Relaxed crystal structures

SrLaFe2O6 (C2), relaxed in r2SCAN:
{"group": "C2", "cell": {"a": 9.463, "b": 5.466, "c": 5.48, "beta": 124.75}, "sites": [["Sr", "2a", 0, 0, 0], ["La", "2b", 0, 0.4983, 0.5], ["Fe", "4c", 0.2488, 0.5014, 0.2462], ["O", "2a", 0, 0.4743, 0], ["O", "2b", 0, 0.0309, 0.5], ["O", "4c", 0.2301, 0.7177, 0.9415], ["O", "4c", 0.243, 0.773, 0.4608]]}

Sr3FeO5 (P4/mmm), relaxed in r2SCAN:
{"group": "P4/mmm", "cell": {"a": 3.795, "c": 8.781}, "sites": [["Fe", "1a", 0, 0, 0], ["O", "2f", 0, 0.5, 0], ["O", "2g", 0, 0, 0.221], ["Sr", "2h", 0.5, 0.5, 0.205], ["Sr", "1b", 0, 0, 0.5], ["O", "1d", 0.5, 0.5, 0.5]]}

Sr5Fe2O9 (I4/mmm), relaxed in r2SCAN:
{"group": "I4/mmm", "cell": {"a": 3.78, "c": 30.476}, "sites": [["Sr", "2b", 0, 0, 0.5], ["Sr", "4e", 0, 0, 0.377], ["Sr", "4e", 0, 0, 0.209], ["Fe", "4e", 0, 0, 0.0643], ["O", "2a", 0, 0, 0], ["O", "8g", 0, 0.5, 0.0636], ["O", "4e", 0, 0, 0.1282], ["O", "4e", 0, 0, 0.2918]]}
